Relaxed crystal structures

BaSnAs (P4/nmm), relaxed in r2SCAN:
{"group": "P4/nmm", "origin": 2, "cell": {"a": 4.696, "c": 9.357}, "sites": [["Ba", "2c", 0.25, 0.25, 0.1782], ["Sn", "2c", 0.25, 0.25, 0.5539], ["As", "2c", 0.25, 0.25, 0.8254]]}

BaSnBi2 (P4/mmm), relaxed in r2SCAN:
{"group": "P4/mmm", "cell": {"a": 5.164, "c": 4.973}, "sites": [["Ba", "1a", 0, 0, 0], ["Sn", "1c", 0.5, 0.5, 0], ["Bi", "2e", 0, 0.5, 0.5]]}

Ba2Sn6Te9 (P-31m), relaxed in r2SCAN:
{"group": "P-31m", "cell": {"a": 7.75, "c": 11.857}, "sites": [["Ba", "2c", "1/3", "2/3", 0], ["Sn", "6k", 0.6628, 0, 0.3419], ["Te", "6k", 0.3326, 0, 0.1944], ["Te", "1b", 0, 0, 0.5], ["Te", "2d", "1/3", "2/3", 0.5]]}

BaSn4AsTe4 (R-3m), relaxed in r2SCAN:
{"group": "R-3m", "cell": {"a": 4.462, "c": 56.506}, "sites": [["Ba", "3a", 0, 0, 0], ["As", "3b", 0, 0, 0.5], ["Te", "6c", 0, 0, 0.2931], ["Sn", "6c", 0, 0, 0.4073], ["Te", "6c", 0, 0, 0.1058], ["Sn", "6c", 0, 0, 0.1925]]}

BaSn4Te5 (R-3m), relaxed in r2SCAN:
{"group": "R-3m", "cell": {"a": 4.596, "c": 56.845}, "sites": [["Ba", "3a", 0, 0, 0], ["Te", "3b", 0, 0, 0.5], ["Te", "6c", 0, 0, 0.2943], ["Sn", "6c", 0, 0, 0.4045], ["Te", "6c", 0, 0, 0.1031], ["Sn", "6c", 0, 0, 0.1984]]}

KBaSn4 (P-3m1), relaxed in r2SCAN:
{"group": "P-3m1", "cell": {"a": 4.662, "c": 11.606}, "sites": [["Ba", "1a", 0, 0, 0], ["K", "1b", 0, 0, 0.5], ["Sn", "2d", "1/3", "2/3", 0.1963], ["Sn", "2d", "2/3", "1/3", 0.2914]]}

Cs2BaSn6 (P-3m1), relaxed in r2SCAN:
{"group": "P-3m1", "cell": {"a": 4.7, "c": 18.853}, "sites": [["Ba", "1a", 0, 0, 0], ["Cs", "2c", 0, 0, 0.3235], ["Sn", "2d", "1/3", "2/3", 0.1202], ["Sn", "2d", "2/3", "1/3", 0.1776], ["Sn", "2d", "1/3", "2/3", 0.4752]]}

Cs2Ba3Sn12 (P-31m), relaxed in r2SCAN:
{"group": "P-31m", "cell": {"a": 8.091, "c": 12.329}, "sites": [["Ba", "1a", 0, 0, 0], ["Ba", "2c", "1/3", "2/3", 0], ["Cs", "2d", "1/3", "2/3", 0.5], ["Sn", "6k", 0.3357, 0, 0.1856], ["Sn", "6k", 0.6713, 0, 0.2716]]}

Rb2BaSn6 (P-31m), relaxed in r2SCAN:
{"group": "P-31m", "cell": {"a": 8.126, "c": 5.901}, "sites": [["Ba", "1a", 0, 0, 0], ["Rb", "2c", "1/3", "2/3", 0], ["Sn", "6k", 0.332, 0, 0.4117]]}

NaBa2Sn2As4 (C2/m), relaxed in r2SCAN:
{"group": "C2/m", "cell": {"a": 15.779, "b": 4.137, "c": 9.075, "beta": 108.45}, "sites": [["Na", "2d", 0, 0.5, 0.5], ["Ba", "4i", 0.7454, 0, 0.2556], ["Sn", "4i", 0.9804, 0, 0.1439], ["As", "4i", 0.1189, 0, 0.3887], ["As", "4i", 0.3732, 0, 0.13]]}
